Relaxed structures: Cmc21 Si2N2O(100) on F-43m ZnTe(110)

4 cells of Si2N2O(100) on 4 of ZnTe(110), with [01-1] along [1-1-2]; the film is strained by +2.6% and −4.1% in the plane and +0.1% along its normal. The learned potential PET-MAD placed the film on the substrate, for up to three pairs of terminations. DFT then relaxed up to 6 Å on each side of the interface, with the rest of the substrate held and the rest of the film rigid, and the same atoms of each slab alone.

The strained slab of Cmc21 Si2N2O(100) alone (80 N, 40 O and 80 Si atoms), relaxed in r2SCAN+rVV10:
200
Lattice="4.303 6.0853 0 -12.909 6.0853 0 0 0 35.84" pbc="T T F"
O -2.072 1.633 7.233
O -8.516 4.683 7.243
O -3.137 6.205 7.242
O -9.595 9.244 7.241
Si -1.207 0.797 8.466
Si -2.952 2.394 8.465
Si -7.659 3.84 8.474
Si 2.428 3.915 8.472
Si -9.405 5.437 8.475
Si -2.28 5.362 8.474
Si -4.027 6.958 8.474
Si -8.736 8.404 8.473
N -3.367 4.018 8.622
N 2.012 5.538 8.622
N -9.821 7.06 8.626
N -4.442 8.582 8.625
N 1.119 2.919 8.989
N -6.086 3.346 8.969
N -0.707 4.87 8.97
N -5.336 5.96 8.987
N -12.543 6.39 8.968
N 0.043 7.483 8.987
N -7.162 7.91 8.969
N -6.412 10.524 8.988
N -1.606 2.097 9.508
Si -4.794 4.426 9.518
N -8.062 5.135 9.523
Si 0.586 5.95 9.518
N -2.684 6.657 9.522
Si -11.25 7.469 9.518
Si -5.871 8.99 9.519
N -9.137 9.701 9.52
Si -0.436 3.303 9.627
Si -6.891 6.344 9.628
Si -1.512 7.865 9.628
Si -7.967 10.909 9.627
O -4.395 4.504 11.117
O 0.985 6.026 11.117
O -10.851 7.546 11.117
O -5.471 9.068 11.117
O -0.358 3.412 11.211
O -6.806 6.463 11.21
O -1.427 7.982 11.211
O -7.882 11.026 11.21
Si -0.256 3.613 12.762
Si -4.548 4.821 12.764
Si 0.83 6.342 12.764
Si -6.71 6.655 12.762
Si -11.003 7.864 12.764
Si -1.331 8.177 12.762
Si -5.624 9.385 12.764
Si -7.786 11.219 12.762
N 1.404 3.36 13.127
N -5.858 3.74 13.125
N -0.479 5.261 13.125
N -5.05 6.402 13.127
N -12.312 6.782 13.125
N 0.329 7.924 13.127
N -6.934 8.304 13.125
N -6.126 10.966 13.127
N -1.284 2.599 13.716
N -3.167 4.501 13.716
N -7.739 5.641 13.716
N 2.212 6.022 13.716
N -2.36 7.163 13.716
N -9.622 7.543 13.716
N -4.243 9.065 13.716
N -8.815 10.205 13.716
Si -0.782 1.018 14.078
Si -2.944 2.853 14.08
Si -7.237 4.06 14.078
Si 2.434 4.374 14.08
Si -1.858 5.582 14.078
Si -9.399 5.896 14.08
Si -4.02 7.417 14.08
Si -8.313 8.624 14.078
O -0.405 0.822 15.643
O -3.213 2.492 15.643
O -6.86 3.865 15.643
O 2.166 4.013 15.643
O -1.481 5.386 15.643
O -9.668 5.535 15.643
O -4.289 7.056 15.643
O -7.936 8.429 15.643
Si -0.783 1.018 17.207
Si -2.945 2.852 17.205
Si -7.238 4.061 17.207
Si 2.434 4.373 17.205
Si -1.859 5.582 17.207
Si -9.399 5.895 17.205
Si -4.021 7.416 17.205
Si -8.313 8.624 17.207
N -1.285 2.599 17.57
N -3.168 4.5 17.568
N -7.74 5.642 17.57
N 2.21 6.022 17.568
N -2.361 7.163 17.57
N -9.623 7.543 17.568
N -4.244 9.065 17.568
N -8.815 10.206 17.57
N 1.405 3.359 18.159
N -5.857 3.74 18.159
N -0.478 5.261 18.159
N -5.05 6.402 18.159
N -12.311 6.783 18.159
N 0.329 7.923 18.159
N -6.932 8.304 18.159
N -6.125 10.966 18.159
Si -0.255 3.613 18.523
Si -4.548 4.821 18.521
Si 0.831 6.342 18.521
Si -6.71 6.656 18.523
Si -11.002 7.864 18.521
Si -1.331 8.178 18.523
Si -5.623 9.385 18.521
Si -7.785 11.22 18.523
O -0.524 3.252 20.086
O -4.171 4.625 20.086
O 1.208 6.147 20.086
O -6.978 6.295 20.086
O -10.625 7.668 20.086
O -1.599 7.816 20.086
O -5.246 9.19 20.086
O -8.054 10.859 20.086
Si -0.256 3.613 21.648
Si -6.71 6.655 21.648
Si -1.331 8.177 21.648
Si -7.786 11.219 21.648
Si -4.548 4.821 21.65
Si 0.83 6.342 21.65
Si -11.003 7.864 21.65
Si -5.624 9.385 21.65
N 1.404 3.36 22.013
N -5.858 3.74 22.011
N -0.479 5.261 22.011
N -5.05 6.402 22.013
N -12.312 6.782 22.011
N 0.329 7.924 22.013
N -6.934 8.304 22.011
N -6.126 10.966 22.013
N -1.284 2.599 22.602
N -3.167 4.501 22.602
N -7.739 5.641 22.602
N 2.212 6.022 22.602
N -2.36 7.163 22.602
N -9.622 7.543 22.602
N -4.243 9.065 22.602
N -8.815 10.205 22.602
Si -0.782 1.018 22.965
Si -2.944 2.853 22.967
Si -7.237 4.06 22.965
Si 2.434 4.374 22.967
Si -1.858 5.582 22.965
Si -9.399 5.896 22.967
Si -4.02 7.417 22.967
Si -8.313 8.624 22.965
O -0.402 0.825 24.527
O -3.177 2.474 24.532
O -6.857 3.868 24.527
O 2.202 3.995 24.532
O -1.478 5.389 24.527
O -9.632 5.516 24.532
O -4.253 7.038 24.532
O -7.933 8.432 24.527
Si -0.823 0.973 26.089
Si -2.96 2.864 26.099
Si -7.277 4.016 26.089
Si 2.418 4.385 26.099
Si -1.898 5.537 26.089
Si -9.415 5.906 26.099
Si -4.036 7.428 26.099
Si -8.353 8.58 26.089
N -3.207 4.498 26.413
N 2.172 6.02 26.413
N -9.661 7.541 26.413
N -4.283 9.062 26.413
N -1.298 2.566 26.488
N -7.752 5.609 26.488
N -2.373 7.13 26.488
N -8.828 10.172 26.488
N 1.437 3.311 27.031
N -5.867 3.729 27.002
Si -0.167 3.652 27.041
N -0.489 5.251 27.002
N -5.018 6.354 27.031
Si -6.621 6.694 27.041
N -12.322 6.772 27.002
N 0.361 7.875 27.031
Si -1.243 8.216 27.041
N -6.943 8.293 27.002
N -6.094 10.918 27.031
Si -7.697 11.258 27.041
Si -4.476 4.777 27.615
Si 0.903 6.299 27.615
Si -10.93 7.82 27.615
Si -5.551 9.341 27.615
O -4.195 4.516 29.083
O 1.184 6.037 29.083
O -10.649 7.558 29.083
O -5.271 9.079 29.083
